Relaxed structures: Tl2HSBr

The outermost plane of Tl on both faces of a (100) film of Tl2HSBr was replaced by K, In or Cs. The film has 20 atoms in its cell. They relaxed, at the in-plane lattice that an earlier step gave it.

A (100) film of Tl2HSBr, about 12 Å thick (on the ordered crystal's own axes), relaxed in PBEsol:
20
Lattice="4.528 0 0 0 9.2913 0 0 0 22.4632" pbc="T T F"
S 1.132 0.397 5.9
Tl 3.396 2.637 6.192
Tl 3.396 8.047 6.843
H 1.132 0.736 7.221
Br 1.132 4.704 7.337
Br 3.396 1.079 8.911
H 3.396 5.229 8.976
Tl 1.132 7.156 9.403
Tl 1.132 3.288 10.14
S 3.396 5.409 10.332
S 1.132 8.796 12.131
Tl 3.396 1.626 12.323
Tl 3.396 7.05 13.06
H 1.132 8.977 13.487
Br 1.132 3.835 13.552
Br 3.396 0.21 15.127
H 3.396 4.178 15.243
Tl 1.132 6.158 15.62
Tl 1.132 2.278 16.271
S 3.396 4.517 16.563

A (100) film of Tl2HSBr, about 12 Å thick (on the ordered crystal's own axes), with K for the outermost Tl, relaxed in PBEsol:
20
Lattice="4.528 0 0 0 9.2913 0 0 0 23.6622" pbc="T T F"
S 1.132 0.489 6.506
K 3.396 2.741 6.993
Tl 3.396 8.074 7.377
H 1.132 0.765 7.842
Br 1.132 4.849 7.823
H 3.396 5.359 9.5
Br 3.396 0.876 9.686
Tl 1.132 7.298 10.003
Tl 1.132 3.397 10.739
S 3.396 5.452 10.864
S 1.132 8.753 12.799
Tl 3.396 1.517 12.924
Tl 3.396 6.907 13.66
Br 1.132 4.039 13.976
H 1.132 8.846 14.162
Br 3.396 0.066 15.84
H 3.396 4.149 15.82
Tl 1.132 6.131 16.285
K 1.132 2.174 16.669
S 3.396 4.425 17.156

A (100) film of Tl2HSBr, about 12 Å thick (on the ordered crystal's own axes), with In for the outermost Tl, relaxed in PBEsol:
20
Lattice="4.528 0 0 0 9.2913 0 0 0 23.6622" pbc="T T F"
S 1.132 0.468 6.507
In 3.396 2.643 6.766
Tl 3.396 8.099 7.43
H 1.132 0.797 7.829
Br 1.132 4.661 7.963
Br 3.396 1.173 9.446
H 3.396 5.198 9.593
Tl 1.132 7.13 9.971
Tl 1.132 3.294 10.765
S 3.396 5.422 10.942
S 1.132 8.783 12.72
Tl 3.396 1.62 12.898
Tl 3.396 7.075 13.691
H 1.132 9.008 14.069
Br 1.132 3.741 14.216
Br 3.396 0.254 15.699
H 3.396 4.117 15.833
Tl 1.132 6.107 16.232
In 1.132 2.271 16.896
S 3.396 4.446 17.155

A (100) film of Tl2HSBr, about 12 Å thick (on the ordered crystal's own axes), with Cs for the outermost Tl, relaxed in PBEsol:
20
Lattice="4.528 0 0 0 9.2913 0 0 0 23.6622" pbc="T T F"
S 1.132 0.083 6.376
Cs 3.396 2.678 6.562
Tl 3.396 7.844 7.502
H 1.132 0.543 7.661
Br 1.132 4.932 7.836
H 3.396 5.341 9.513
Br 3.396 0.903 9.615
Tl 1.132 7.311 10.069
Tl 1.132 3.363 10.733
S 3.396 5.417 10.878
S 1.132 8.789 12.784
Tl 3.396 1.551 12.929
Tl 3.396 6.894 13.593
Br 1.132 4.011 14.047
H 1.132 8.864 14.149
Br 3.396 9.273 15.827
H 3.396 4.372 16.001
Tl 1.132 6.361 16.161
Cs 1.132 2.236 17.1
S 3.396 4.831 17.287
